Relaxed structures: P-3m1 CaO2H2(0001) on R-3 ScCl3(0001)

3 cells of CaO2H2(0001) on 1 of ScCl3(0001), with [01-10] along [1-210]; the film is strained by +2.6% and +2.6% in the plane and −2.1% along its normal. The learned potential PET-MAD placed the film on the substrate, for up to three pairs of terminations. DFT then relaxed up to 6 Å on each side of the interface, with the rest of the substrate held and the rest of the film rigid, and the same atoms of each slab alone.

The interface (12 Ca, 24 Cl, 24 H, 24 O and 8 Sc atoms), relaxed in r2SCAN+rVV10:
92
Lattice="6.3481 0 0 -3.174 5.4976 0 0 0 53.76" pbc="T T F"
Cl 4.307 0.133 6.561
Cl 1.132 1.699 6.561
Cl 4.08 3.667 6.562
Sc 6.345 0.001 7.978
Sc 3.17 1.834 7.979
Cl 2.043 0.128 9.39
Cl 5.213 1.708 9.393
Cl 2.257 3.662 9.391
Cl 0.92 1.835 12.461
Cl -2.046 3.783 12.461
Cl 1.125 5.378 12.461
Sc 0 0 13.874
Sc 0 3.665 13.875
Cl -0.92 1.831 15.288
Cl 2.049 3.785 15.288
Cl -1.129 5.379 15.288
Cl 4.094 0.002 18.33
Cl 1.128 1.951 18.33
Cl 4.299 3.545 18.33
Sc 3.174 1.833 19.744
Sc 0 3.665 19.743
Cl -1.125 1.953 21.158
Cl 2.046 3.547 21.158
Cl -0.92 5.496 21.158
Cl 4.293 0.137 24.204
Cl 1.116 1.724 24.203
Cl 4.079 3.682 24.204
Sc 6.337 0.016 25.615
Sc 3.162 1.848 25.613
Cl 2.03 0.147 27.035
Cl 5.203 1.72 27.033
Cl 2.253 3.68 27.033
H 4.21 0.022 29.029
H 1.035 1.869 29.028
H -2.131 3.693 29.029
O 4.211 0.026 29.988
O 1.036 1.864 29.988
O 4.214 3.694 29.988
Ca 2.096 0.029 31.082
Ca 5.27 1.862 31.083
Ca 2.096 3.694 31.084
O 6.328 0.029 32.194
O 3.154 1.862 32.194
O -0.02 3.694 32.196
H 6.328 0.028 33.158
H 3.153 1.859 33.158
H -0.023 3.693 33.16
H 4.21 0.024 33.699
H 1.035 1.859 33.699
H 4.209 3.69 33.699
O 4.21 0.026 34.663
O 1.036 1.859 34.663
O 4.21 3.691 34.663
Ca 2.094 0.027 35.774
Ca 5.268 1.859 35.774
Ca 2.094 3.692 35.774
O 6.324 0.026 36.885
O 3.15 1.859 36.885
O -0.024 3.691 36.885
H 6.326 0.024 37.852
H 3.152 1.856 37.852
H -0.022 3.689 37.852
H 4.213 0.026 38.325
H 1.038 1.858 38.325
H 4.213 3.691 38.325
O 4.21 0.026 39.293
O 1.036 1.859 39.293
O 4.21 3.691 39.293
Ca 2.094 0.027 40.404
Ca 5.268 1.859 40.404
Ca 2.094 3.692 40.404
O 6.324 0.026 41.515
O 3.15 1.859 41.515
O -0.024 3.691 41.515
H 6.328 0.023 42.477
H 3.154 1.856 42.477
H -0.02 3.688 42.477
H 4.228 0.026 43.021
H 1.053 1.858 43.021
H -2.121 3.691 43.021
O 4.229 0.032 43.983
O 1.054 1.865 43.983
O -2.12 3.698 43.983
Ca 2.114 0.033 45.09
Ca -1.06 1.865 45.09
Ca 2.114 3.698 45.09
O -0.005 0.033 46.19
O 3.169 1.866 46.19
O -0.005 3.698 46.19
H 0.001 0.025 47.149
H 3.175 1.857 47.149
H 0.001 3.69 47.149

The strained slab of P-3m1 CaO2H2(0001) alone (12 Ca, 24 H and 24 O atoms), relaxed in r2SCAN+rVV10:
60
Lattice="6.3481 0 0 -3.174 5.4976 0 0 0 32" pbc="T T F"
H 4.209 0.032 6.935
H 1.035 1.865 6.935
H 4.209 3.697 6.935
O 4.206 0.033 7.895
O 1.032 1.866 7.895
O 4.206 3.698 7.895
Ca 2.091 0.033 8.994
Ca 5.265 1.866 8.994
Ca 2.091 3.698 8.994
O 6.323 0.033 10.102
O 3.149 1.866 10.102
O -0.025 3.699 10.102
H 6.322 0.031 11.066
H 3.148 1.863 11.066
H -0.026 3.696 11.066
H 4.209 0.029 11.609
H 1.035 1.861 11.609
H 4.209 3.694 11.609
O 4.21 0.03 12.573
O 1.036 1.862 12.573
O 4.21 3.695 12.573
Ca 2.095 0.03 13.684
Ca 5.269 1.863 13.684
Ca 2.095 3.695 13.684
O 6.325 0.029 14.795
O 3.15 1.862 14.795
O -0.024 3.695 14.795
H 6.326 0.027 15.762
H 3.152 1.859 15.762
H -0.022 3.692 15.762
H 4.213 0.029 16.235
H 1.039 1.862 16.235
H 4.213 3.694 16.235
O 4.21 0.03 17.203
O 1.036 1.862 17.203
O 4.21 3.695 17.203
Ca 2.095 0.03 18.314
Ca 5.269 1.863 18.314
Ca 2.095 3.695 18.314
O 6.325 0.029 19.425
O 3.15 1.862 19.425
O -0.024 3.695 19.425
H 6.329 0.027 20.387
H 3.154 1.859 20.387
H -0.02 3.692 20.387
H 4.228 0.029 20.931
H 1.054 1.862 20.931
H -2.12 3.694 20.931
O 4.229 0.036 21.893
O 1.055 1.868 21.893
O -2.12 3.701 21.893
Ca 2.114 0.036 23
Ca -1.06 1.869 23
Ca 2.114 3.701 23
O -0.005 0.036 24.1
O 3.169 1.869 24.1
O -0.005 3.702 24.1
H 0.001 0.028 25.059
H 3.175 1.861 25.059
H 0.001 3.693 25.059
